Relaxed structures from a DFT study of gaseous Hdmae; name: 2-dimethylaminoethanol

They can include metastable forms and fragments. An ion may have rearranged or come apart. Learned potentials proposed many of the starting structures.

The neutral form of the molecule with SMILES CN(C)CCO (4 C, 11 H, 1 N and 1 O atoms, singlet), relaxed in ωB97X-D3(BJ):
17
pbc="F F F"
C -0.594 -1.404 -0.397
N -0.359 -0.199 0.387
C -1.586 0.255 1.023
C 0.277 0.859 -0.396
C 1.756 0.552 -0.613
O 2.389 0.266 0.62
H 0.349 -1.781 -0.819
H -1.304 -1.231 -1.234
H -1.009 -2.192 0.25
H -1.376 1.124 1.664
H -2.367 0.545 0.287
H -1.996 -0.547 1.656
H -0.233 1.024 -1.37
H 0.2 1.793 0.182
H 2.255 1.427 -1.059
H 1.88 -0.289 -1.323
H 1.718 -0.203 1.141

The cation of the molecule with SMILES CN(C)CCO (4 C, 11 H, 1 N and 1 O atoms, charge +1, doublet), relaxed in ωB97X-D3(BJ):
17
pbc="F F F"
C 0.461 -1.627 -0.528
N -0.401 -0.474 -0.436
C -1.708 -0.6 0.16
C 0.113 0.849 -0.741
C 1.085 1.297 0.361
O 0.387 1.18 1.582
H 1.369 -1.387 -1.094
H -0.088 -2.453 -1.007
H 0.727 -1.944 0.498
H -1.676 -0.067 1.129
H -2.449 -0.095 -0.481
H -1.967 -1.655 0.304
H 0.634 0.808 -1.711
H -0.737 1.542 -0.801
H 1.38 2.336 0.132
H 1.994 0.669 0.346
H 0.876 1.621 2.288

The neutral form of the molecule with SMILES [CH2]CN(C)C (4 C, 10 H and 1 N atoms, doublet), relaxed in ωB97X-D3(BJ):
15
pbc="F F F"
C -2.106 -0.103 -0.226
C -0.854 -0.308 0.554
N 0.344 -0.289 -0.28
C 1.51 -0.746 0.457
C 0.575 1.026 -0.855
H -3.01 0.272 0.26
H -2.174 -0.497 -1.245
H -0.79 0.438 1.381
H -0.889 -1.299 1.054
H 1.342 -1.767 0.833
H 1.754 -0.093 1.324
H 2.387 -0.767 -0.209
H 1.436 0.988 -1.541
H 0.783 1.798 -0.081
H -0.307 1.348 -1.428

The cation of the molecule with SMILES [CH2]CN(C)C (4 C, 10 H and 1 N atoms, charge +1, singlet), relaxed in ωB97X-D3(BJ):
15
pbc="F F F"
C -2.03 -0.114 -0.368
C -0.807 -0.405 0.413
N 0.397 -0.038 0.165
C 1.508 -0.418 1.06
C 0.818 0.773 -0.99
H -2.743 0.402 0.296
H -1.877 0.481 -1.274
H -0.929 -1.007 1.321
H -2.502 -1.074 -0.633
H 1.129 -1.024 1.89
H 1.977 0.498 1.445
H 2.246 -0.99 0.481
H 1.533 0.184 -1.582
H 1.317 1.676 -0.612
H -0.035 1.055 -1.611

The anion of the molecule with SMILES [CH2]CN(C)C (4 C, 10 H and 1 N atoms, charge -1, singlet), relaxed in ωB97X-D3(BJ):
15
pbc="F F F"
C -0.98 0.352 1.679
C -1.24 -0.085 0.276
N -0.109 -0.233 -0.761
C 0.855 -1.229 -0.344
C 0.555 1.032 -0.995
H -0.359 -0.352 2.268
H -0.589 1.386 1.769
H -1.718 -1.087 0.252
H -1.943 0.606 -0.234
H 0.343 -2.192 -0.173
H 1.381 -0.958 0.599
H 1.616 -1.381 -1.134
H 1.31 0.927 -1.797
H 1.063 1.43 -0.088
H -0.185 1.785 -1.317

The neutral form of the molecule with SMILES CN(C)[CH]CO (4 C, 10 H, 1 N and 1 O atoms, doublet), relaxed in ωB97X-D3(BJ):
16
pbc="F F F"
C -1.738 -1 -0.309
N -0.709 -0.017 -0.028
C -0.45 0.177 1.388
C 0.339 0.063 -0.931
C 1.496 0.97 -0.698
O 2.439 0.481 0.274
H -1.422 -2.024 -0.03
H -1.978 -0.991 -1.382
H -2.652 -0.753 0.252
H 0.01 -0.721 1.848
H -1.398 0.389 1.904
H 0.234 1.019 1.546
H 0.086 -0.234 -1.952
H 2.005 1.146 -1.663
H 1.184 1.958 -0.311
H 2.554 -0.46 0.09

The cation of the molecule with SMILES CN(C)[CH]CO (4 C, 10 H, 1 N and 1 O atoms, charge +1, singlet), relaxed in ωB97X-D3(BJ):
16
pbc="F F F"
C -1.874 -0.875 -0.337
N -0.574 -0.277 0.032
C -0.331 -0.269 1.491
C 0.21 0.166 -0.877
C 1.554 0.807 -0.805
O 2.066 0.954 0.485
H -1.899 -1.909 0.033
H -2.004 -0.861 -1.425
H -2.673 -0.297 0.147
H -0.364 -1.311 1.838
H -1.15 0.294 1.959
H 0.634 0.185 1.72
H -0.161 0.065 -1.904
H 2.197 0.182 -1.46
H 1.433 1.773 -1.338
H 2.935 1.373 0.441

The anion of the molecule with SMILES CN(C)[CH]CO (4 C, 10 H, 1 N and 1 O atoms, charge -1, singlet), relaxed in ωB97X-D3(BJ):
16
pbc="F F F"
C -1.044 1.214 -0.398
N -0.373 -0.07 -0.462
C -1.323 -1.112 -0.77
C 0.438 -0.372 0.729
C 1.78 0.274 0.711
O 2.824 -0.627 0.205
H -0.304 2.011 -0.219
H -1.793 1.261 0.434
H -1.575 1.446 -1.343
H -1.854 -0.896 -1.72
H -2.101 -1.24 0.024
H -0.79 -2.07 -0.86
H -0.133 -0.115 1.655
H 2.073 0.575 1.738
H 1.858 1.177 0.061
H 2.316 -1.456 0.217
